Relaxed structures from a DFT study of Ga on In's site next to N on O's site in In2O3 (Ia-3)

They can include metastable forms, forms that only their symmetry keeps from distorting, and reference structures, such as a clean host or a free molecule. Many lattices were held, and may come from another functional. Learned potentials proposed many of the starting structures, and made any amorphous part.

A supercell with the defect (1 Ga, 31 In, 1 N and 47 O atoms, charge -1), relaxed in r2SCAN:
80
Lattice="0 10.157 0 0 0 -10.157 -10.157 0 0" pbc="T T T"
In -5.085 5.068 -10.155
In -2.506 2.146 -10.143
O -1.324 8.877 -9.291
O -6.448 1.34 -9.16
O -3.641 3.723 -9.185
O -8.726 6.445 -9.187
O -0.888 1.354 -8.847
O -9.214 3.699 -8.789
O -4.103 6.507 -8.819
O -6.068 8.722 -8.818
O -8.852 9.269 -8.791
O -3.71 0.95 -8.73
O -6.437 4.097 -8.739
O -1.342 6.082 -8.729
In -5.066 2.536 -7.961
In -10.127 7.664 -8.004
In -2.148 10.136 -7.662
In -7.282 0.008 -7.642
In -7.968 5.088 -7.62
In -2.877 5.081 -7.623
In -10.151 2.524 -7.291
In -5.082 7.62 -7.279
O -8.807 0.963 -6.515
O -1.339 4.11 -6.5
O -6.42 6.049 -6.502
O -3.724 9.187 -6.516
O -6.039 1.427 -6.409
O -4.105 3.654 -6.416
O -9.193 6.52 -6.424
O -0.957 8.731 -6.441
O -1.425 1.34 -6.069
O -6.508 8.82 -6.052
O -8.731 3.738 -6.043
O -3.655 6.418 -6.047
In -10.148 0.003 -5.081
In -5.08 -0.001 -5.074
In -7.621 2.188 -5.072
In -2.526 2.876 -5.07
In -10.152 5.073 -5.068
In -5.081 5.076 -5.077
In -7.628 7.29 -5.069
In -2.535 7.963 -5.087
O -3.645 1.334 -4.104
O -6.505 3.741 -4.11
O -1.425 6.418 -4.111
O -8.725 8.835 -4.071
O -9.217 1.453 -3.79
O -0.963 3.638 -3.707
O -3.739 4.104 -3.654
O -8.816 6.061 -3.658
O -6.047 6.503 -3.739
O -4.111 8.726 -3.734
O -1.349 9.19 -3.678
O -6.428 0.961 -3.647
In -5.089 2.529 -2.877
In -0.003 7.636 -2.864
In -8.016 0.07 -2.455
In -7.277 5.082 -2.527
In -2.193 5.058 -2.529
In -2.877 10.142 -2.52
In -5.089 7.612 -2.186
In -10.148 2.49 -2.13
O -8.822 4.177 -1.417
O -3.737 6.04 -1.421
O -0.982 6.483 -1.351
O -6.43 9.179 -1.434
O -1.356 0.847 -1.336
O -4.115 1.418 -1.339
O -6.051 3.65 -1.338
O -9.292 8.74 -1.275
O -6.507 6.427 -0.958
O -3.675 8.801 -0.956
N -8.834 1.298 -0.877
O -1.438 3.717 -0.949
Ga -10.102 0.053 -0.009
In -7.665 2.829 -0.004
In -0.001 5.088 0
In -2.513 7.3 -0.006
In -7.659 7.997 -0.029
In -5.087 10.153 -0.002

A supercell with the defect (1 Ga, 31 In, 1 N and 47 O atoms, charge -1), relaxed in HSE06:
80
Lattice="0 10.157 0 0 0 -10.157 -10.157 0 0" pbc="T T T"
In -5.086 5.067 -10.155
In -2.507 2.144 -10.144
O -1.325 8.873 -9.285
O -6.44 1.337 -9.155
O -3.642 3.724 -9.178
O -8.726 6.448 -9.181
O -0.892 1.355 -8.845
O -9.208 3.703 -8.789
O -4.098 6.504 -8.819
O -6.07 8.722 -8.819
O -8.849 9.266 -8.793
O -3.707 0.955 -8.731
O -6.436 4.091 -8.741
O -1.34 6.083 -8.73
In -5.064 2.536 -7.959
In -10.127 7.665 -8.004
In -2.148 10.137 -7.661
In -7.282 0.01 -7.642
In -7.965 5.09 -7.62
In -2.874 5.08 -7.622
In -10.149 2.526 -7.292
In -5.082 7.62 -7.281
O -8.806 0.971 -6.515
O -1.338 4.105 -6.496
O -6.418 6.054 -6.501
O -3.725 9.181 -6.515
O -6.044 1.427 -6.407
O -4.099 3.655 -6.414
O -9.186 6.523 -6.424
O -0.961 8.734 -6.443
O -1.423 1.34 -6.072
O -3.656 6.416 -6.052
O -6.507 8.821 -6.058
O -8.732 3.742 -6.047
In -10.147 0.006 -5.08
In -5.081 -0.001 -5.073
In -7.622 2.192 -5.071
In -2.526 2.873 -5.069
In -10.152 5.074 -5.068
In -5.081 5.075 -5.076
In -7.629 7.292 -5.07
In -2.534 7.961 -5.089
O -3.646 1.332 -4.098
O -6.506 3.744 -4.104
O -1.426 6.416 -4.106
O -8.727 8.838 -4.069
O -9.212 1.454 -3.791
O -0.97 3.638 -3.707
O -3.742 4.098 -3.654
O -8.819 6.068 -3.66
O -6.054 6.503 -3.74
O -4.107 8.726 -3.735
O -1.35 9.182 -3.684
O -6.426 0.969 -3.646
In -5.09 2.529 -2.874
In -0.005 7.636 -2.864
In -8.015 0.07 -2.454
In -7.281 5.084 -2.526
In -2.195 5.056 -2.529
In -2.877 10.14 -2.521
In -5.09 7.611 -2.188
In -10.147 2.491 -2.129
O -8.824 4.178 -1.414
O -3.74 6.043 -1.42
O -0.99 6.479 -1.35
O -6.43 9.173 -1.432
O -1.362 0.852 -1.337
O -4.114 1.414 -1.338
O -6.057 3.65 -1.337
O -9.285 8.735 -1.279
O -1.439 3.715 -0.954
O -6.506 6.426 -0.964
O -3.678 8.798 -0.962
N -8.836 1.299 -0.884
Ga -10.098 0.058 -0.009
In -7.665 2.824 -0.005
In 0 5.088 0
In -2.513 7.299 -0.007
In -7.658 7.996 -0.028
In -5.086 10.15 -0.001

A supercell with the defect (1 Ga, 31 In, 1 N and 47 O atoms, charge -1), relaxed in PBEsol:
80
Lattice="0 10.157 0 0 0 -10.157 -10.157 0 0" pbc="T T T"
In -5.085 5.067 -10.155
In -2.507 2.144 -10.144
O -1.322 8.877 -9.292
O -6.446 1.34 -9.161
O -3.642 3.722 -9.182
O -8.726 6.446 -9.185
O -0.887 1.353 -8.848
O -9.211 3.7 -8.79
O -4.1 6.504 -8.819
O -6.07 8.722 -8.819
O -8.852 9.272 -8.795
O -3.71 0.951 -8.731
O -6.438 4.092 -8.742
O -1.341 6.083 -8.729
In -5.064 2.535 -7.961
In -10.126 7.665 -8.005
In -2.147 10.135 -7.662
In -7.28 0.008 -7.642
In -7.968 5.088 -7.619
In -2.877 5.08 -7.622
In -10.151 2.525 -7.29
In -5.082 7.62 -7.278
O -8.806 0.966 -6.513
O -1.338 4.107 -6.497
O -6.42 6.051 -6.499
O -3.723 9.185 -6.514
O -6.041 1.425 -6.411
O -4.102 3.655 -6.416
O -9.19 6.52 -6.425
O -0.958 8.732 -6.442
O -1.423 1.339 -6.071
O -6.506 8.819 -6.056
O -8.732 3.738 -6.046
O -3.657 6.417 -6.049
In -10.147 0.004 -5.081
In -7.621 2.187 -5.072
In -2.525 2.875 -5.069
In -10.151 5.074 -5.067
In -5.081 5.075 -5.076
In -7.628 7.29 -5.07
In -2.534 7.963 -5.088
In -5.079 10.156 -5.074
O -3.647 1.333 -4.101
O -6.505 3.741 -4.107
O -1.424 6.418 -4.107
O -8.725 8.837 -4.068
O -9.216 1.454 -3.787
O -0.965 3.639 -3.706
O -3.74 4.1 -3.655
O -8.817 6.065 -3.659
O -6.05 6.501 -3.738
O -4.108 8.727 -3.733
O -1.349 9.186 -3.682
O -6.429 0.962 -3.649
In -5.091 2.528 -2.877
In -0.004 7.637 -2.866
In -8.017 0.072 -2.454
In -7.277 5.084 -2.526
In -2.193 5.058 -2.529
In -2.878 10.141 -2.52
In -5.089 7.611 -2.185
In -10.149 2.493 -2.128
O -8.823 4.177 -1.414
O -3.738 6.042 -1.418
O -0.985 6.482 -1.351
O -6.431 9.176 -1.434
O -1.354 0.849 -1.337
O -4.113 1.415 -1.339
O -6.056 3.65 -1.338
O -9.294 8.745 -1.276
O -1.439 3.718 -0.95
O -6.506 6.427 -0.959
O -3.677 8.8 -0.959
N -8.837 1.299 -0.878
Ga -10.102 0.055 -0.007
In -7.666 2.831 -0.005
In -0.002 5.089 0
In -2.513 7.298 -0.006
In -7.659 7.998 -0.029
In -5.088 10.151 -0.002

A supercell with the defect (1 Ga, 31 In, 1 N and 47 O atoms, charge -1), relaxed in RPBE:
80
Lattice="0 10.157 0 0 0 -10.157 -10.157 0 0" pbc="T T T"
In -5.084 5.066 -10.154
In -2.507 2.142 -10.142
O -1.332 8.883 -9.297
O -6.456 1.338 -9.166
O -3.63 3.728 -9.187
O -8.713 6.44 -9.19
O -0.885 1.364 -8.852
O -9.214 3.691 -8.795
O -4.102 6.515 -8.825
O -6.066 8.71 -8.827
O -8.856 9.276 -8.783
O -3.717 0.946 -8.72
O -6.43 4.097 -8.729
O -1.333 6.08 -8.716
In -5.063 2.536 -7.962
In -10.123 7.665 -8.006
In -2.146 10.132 -7.663
In -7.278 0.008 -7.643
In -7.967 5.088 -7.619
In -2.875 5.079 -7.622
In -10.151 2.525 -7.288
In -5.081 7.619 -7.279
O -8.811 0.962 -6.522
O -1.331 4.11 -6.507
O -6.413 6.047 -6.51
O -3.729 9.189 -6.526
O -6.036 1.436 -6.405
O -4.104 3.644 -6.409
O -9.195 6.531 -6.419
O -0.953 8.719 -6.436
O -1.436 1.331 -6.068
O -6.517 8.825 -6.054
O -8.72 3.744 -6.041
O -3.645 6.411 -6.045
In -10.146 0.003 -5.081
In -7.621 2.186 -5.072
In -2.524 2.875 -5.068
In -10.151 5.072 -5.066
In -5.08 5.074 -5.077
In -7.628 7.29 -5.069
In -2.533 7.963 -5.09
In -5.079 10.154 -5.074
O -3.637 1.327 -4.105
O -6.516 3.747 -4.111
O -1.435 6.411 -4.112
O -8.71 8.845 -4.069
O -9.224 1.467 -3.793
O -0.96 3.628 -3.709
O -6.045 6.512 -3.745
O -4.112 8.714 -3.74
O -1.344 9.19 -3.672
O -6.424 0.956 -3.638
O -3.747 4.104 -3.644
O -8.822 6.063 -3.648
In -5.091 2.528 -2.878
In -0.003 7.637 -2.867
In -8.02 0.076 -2.453
In -7.276 5.083 -2.527
In -2.192 5.056 -2.529
In -2.879 10.142 -2.521
In -5.088 7.609 -2.185
In -10.151 2.489 -2.124
O -8.832 4.178 -1.429
O -3.743 6.037 -1.429
O -6.426 9.181 -1.449
O -1.349 0.846 -1.348
O -4.117 1.428 -1.333
O -6.054 3.639 -1.331
O -0.982 6.492 -1.347
O -9.301 8.735 -1.269
O -6.516 6.422 -0.955
O -3.668 8.805 -0.955
N -8.828 1.295 -0.872
O -1.45 3.724 -0.943
Ga -10.1 0.057 -0.007
In -7.667 2.832 -0.006
In -0.002 5.089 0.001
In -2.513 7.298 -0.004
In -7.659 8 -0.033
In -5.089 10.151 -0.004
